Relaxed structures from a DFT study of WBr5 adsorbed on W(110)

They can include metastable forms and reference structures, such as a clean host or a free molecule. Learned potentials proposed many of the starting structures, and made any amorphous part.

A slab (Br5W65), relaxed in rev-vdW-DF2 with the first 32 atoms held:
70
Lattice="10.9878 0 0 -3.6626 10.3594 0 0 0 25" pbc="T T F"
W 0 0 6
W 2.747 0 6
W 5.494 0 6
W 8.241 0 6
W -0.916 2.59 6
W 1.831 2.59 6
W 4.578 2.59 6
W 7.325 2.59 6
W -1.831 5.18 6
W 0.916 5.18 6
W 3.663 5.18 6
W 6.41 5.18 6
W -2.747 7.769 6
W 0 7.769 6
W 2.747 7.769 6
W 5.494 7.769 6
W 0.916 1.295 8.243
W 3.663 1.295 8.243
W 6.41 1.295 8.243
W 9.156 1.295 8.243
W 0 3.885 8.243
W 2.747 3.885 8.243
W 5.494 3.885 8.243
W 8.241 3.885 8.243
W -0.916 6.475 8.243
W 1.831 6.475 8.243
W 4.578 6.475 8.243
W 7.325 6.475 8.243
W -1.831 9.064 8.243
W 0.916 9.064 8.243
W 3.663 9.064 8.243
W 6.41 9.064 8.243
W 0.021 0.025 10.464
W 2.752 0 10.467
W 8.24 0 10.483
W -0.915 2.594 10.486
W 1.831 2.589 10.506
W 4.578 2.585 10.486
W 7.325 2.59 10.491
W 0.91 5.18 10.467
W 3.641 5.154 10.463
W 6.41 5.18 10.483
W 9.149 5.184 10.497
W -2.738 7.775 10.495
W 0 7.769 10.501
W 2.739 7.763 10.495
W 5.494 7.769 10.475
W 1.839 10.355 10.497
W 4.566 6.431 12.629
W 6.42 9.106 12.63
W 0.964 1.232 12.651
W 3.698 1.28 12.674
W 6.465 1.275 12.651
W 9.123 1.332 12.678
W 5.528 3.846 12.678
W -0.035 3.898 12.675
W 2.698 3.947 12.651
W 8.186 3.904 12.652
W -0.878 6.402 12.661
W 1.836 6.465 12.689
W -1.837 9.074 12.689
W 0.88 9.136 12.662
W 7.272 6.51 12.793
W 3.715 9.028 12.79
W 5.496 7.762 14.518
Br -0.3 2.177 14.778
Br 3.961 3.003 14.777
Br -1.93 7.372 14.84
Br 1.928 8.168 14.842
Br 5.494 7.741 16.977

A slab (Br5W65), relaxed in rev-vdW-DF2 with the first 32 atoms held:
70
Lattice="10.9878 0 0 -3.6626 10.3594 0 0 0 25" pbc="T T F"
W 0 0 6
W 2.747 0 6
W 5.494 0 6
W 8.241 0 6
W -0.916 2.59 6
W 1.831 2.59 6
W 4.578 2.59 6
W 7.325 2.59 6
W -1.831 5.18 6
W 0.916 5.18 6
W 3.663 5.18 6
W 6.41 5.18 6
W -2.747 7.769 6
W 0 7.769 6
W 2.747 7.769 6
W 5.494 7.769 6
W 0.916 1.295 8.243
W 3.663 1.295 8.243
W 6.41 1.295 8.243
W 9.156 1.295 8.243
W 0 3.885 8.243
W 2.747 3.885 8.243
W 5.494 3.885 8.243
W 8.241 3.885 8.243
W -0.916 6.475 8.243
W 1.831 6.475 8.243
W 4.578 6.475 8.243
W 7.325 6.475 8.243
W -1.831 9.064 8.243
W 0.916 9.064 8.243
W 3.663 9.064 8.243
W 6.41 9.064 8.243
W 2.748 0 10.492
W 5.491 0.006 10.498
W -0.913 2.588 10.488
W 1.831 2.596 10.482
W 4.585 2.582 10.479
W 7.325 2.599 10.492
W 0.922 5.206 10.46
W 3.666 5.18 10.494
W 6.416 5.175 10.509
W 9.148 5.177 10.492
W -2.737 7.766 10.479
W -0.007 7.77 10.498
W 2.734 7.779 10.51
W 5.494 7.767 10.494
W 4.555 10.345 10.46
W 7.319 10.358 10.482
W 3.624 1.318 12.636
W 2.749 3.882 12.634
W -1.866 9.093 12.636
W 6.413 9.063 12.634
W 0.937 1.28 12.744
W 6.376 1.341 12.671
W 9.166 1.282 12.679
W 0.014 3.881 12.679
W 5.521 3.861 12.693
W 8.278 3.857 12.75
W 1.873 6.419 12.663
W -0.97 6.492 12.67
W 4.495 6.533 12.68
W 7.357 6.456 12.693
W 3.729 9.043 12.663
W 0.877 9.092 12.737
W -0.81 2.516 14.641
Br 5.71 5.676 14.774
Br 0.494 7.197 14.787
Br 2.536 10.085 14.788
Br 1.122 1.149 15.475
Br 8.335 3.821 15.604

A slab (Br5W65), relaxed in rev-vdW-DF2 with the first 32 atoms held:
70
Lattice="10.9878 0 0 -3.6626 10.3594 0 0 0 25" pbc="T T F"
W 0 0 6
W 2.747 0 6
W 5.494 0 6
W 8.241 0 6
W -0.916 2.59 6
W 1.831 2.59 6
W 4.578 2.59 6
W 7.325 2.59 6
W -1.831 5.18 6
W 0.916 5.18 6
W 3.663 5.18 6
W 6.41 5.18 6
W -2.747 7.769 6
W 0 7.769 6
W 2.747 7.769 6
W 5.494 7.769 6
W 0.916 1.295 8.243
W 3.663 1.295 8.243
W 6.41 1.295 8.243
W 9.156 1.295 8.243
W 0 3.885 8.243
W 2.747 3.885 8.243
W 5.494 3.885 8.243
W 8.241 3.885 8.243
W -0.916 6.475 8.243
W 1.831 6.475 8.243
W 4.578 6.475 8.243
W 7.325 6.475 8.243
W -1.831 9.064 8.243
W 0.916 9.064 8.243
W 3.663 9.064 8.243
W 6.41 9.064 8.243
W 5.491 0.005 10.482
W 8.246 0.005 10.497
W -0.912 2.591 10.499
W 1.821 2.57 10.47
W 4.59 2.583 10.48
W 7.321 2.598 10.483
W 0.91 5.175 10.492
W 3.665 5.191 10.491
W 6.399 5.194 10.496
W 9.157 5.173 10.486
W -2.741 7.762 10.495
W -0.008 7.773 10.487
W 2.757 7.78 10.477
W 5.496 7.766 10.491
W 7.324 10.348 10.496
W -0.921 10.358 10.494
W 9.142 1.291 12.643
W 2.753 3.849 12.606
W 8.234 3.876 12.649
W 1.841 6.483 12.646
W 3.67 9.076 12.639
W 0.926 1.297 12.706
W 3.693 1.253 12.679
W 6.432 1.267 12.654
W 5.539 3.841 12.672
W -0.039 3.902 12.717
W -0.957 6.502 12.698
W 7.325 6.485 12.651
W -1.858 9.107 12.66
W 0.902 9.093 12.68
W 6.419 9.069 12.655
W 4.575 6.49 12.777
W 2.257 5.077 14.821
Br 4.059 3.086 14.882
Br 0.536 7.261 14.878
Br 0.54 2.91 15.047
Br 4.217 6.686 15.36
Br 1.846 4.993 17.358

A slab (Br5W65), relaxed in rev-vdW-DF2 with the first 32 atoms held:
70
Lattice="10.9878 0 0 -3.6626 10.3594 0 0 0 25" pbc="T T F"
W 0 0 6
W 2.747 0 6
W 5.494 0 6
W 8.241 0 6
W -0.916 2.59 6
W 1.831 2.59 6
W 4.578 2.59 6
W 7.325 2.59 6
W -1.831 5.18 6
W 0.916 5.18 6
W 3.663 5.18 6
W 6.41 5.18 6
W -2.747 7.769 6
W 0 7.769 6
W 2.747 7.769 6
W 5.494 7.769 6
W 0.916 1.295 8.243
W 3.663 1.295 8.243
W 6.41 1.295 8.243
W 9.156 1.295 8.243
W 0 3.885 8.243
W 2.747 3.885 8.243
W 5.494 3.885 8.243
W 8.241 3.885 8.243
W -0.916 6.475 8.243
W 1.831 6.475 8.243
W 4.578 6.475 8.243
W 7.325 6.475 8.243
W -1.831 9.064 8.243
W 0.916 9.064 8.243
W 3.663 9.064 8.243
W 6.41 9.064 8.243
W 0.005 0.004 10.494
W 8.237 0.003 10.486
W 1.835 2.587 10.487
W 4.565 2.594 10.496
W 7.315 2.594 10.488
W 10.067 2.586 10.494
W 0.908 5.167 10.475
W 3.654 5.178 10.494
W 6.413 5.176 10.488
W 9.15 5.182 10.484
W -2.741 7.768 10.484
W -0.003 7.774 10.487
W 2.755 7.771 10.495
W 5.501 7.783 10.475
W -0.905 10.356 10.488
W 1.845 10.355 10.496
W 0.917 1.285 12.644
W 3.655 1.286 12.65
W 6.417 1.304 12.649
W 9.155 1.305 12.644
W -0.016 3.871 12.64
W 1.812 6.452 12.649
W 6.426 9.078 12.639
W 5.547 3.863 12.68
W 8.276 3.877 12.655
W -0.956 6.471 12.676
W 4.597 6.498 12.651
W 7.366 6.478 12.677
W -1.866 9.073 12.655
W 0.863 9.086 12.681
W 2.736 3.866 12.758
W 3.673 9.083 12.758
Br 5.743 5.544 14.902
W 3.205 6.476 14.861
Br 0.669 7.407 14.904
Br 2.38 4.037 15.304
Br 4.032 8.914 15.303
Br 3.21 6.475 17.46
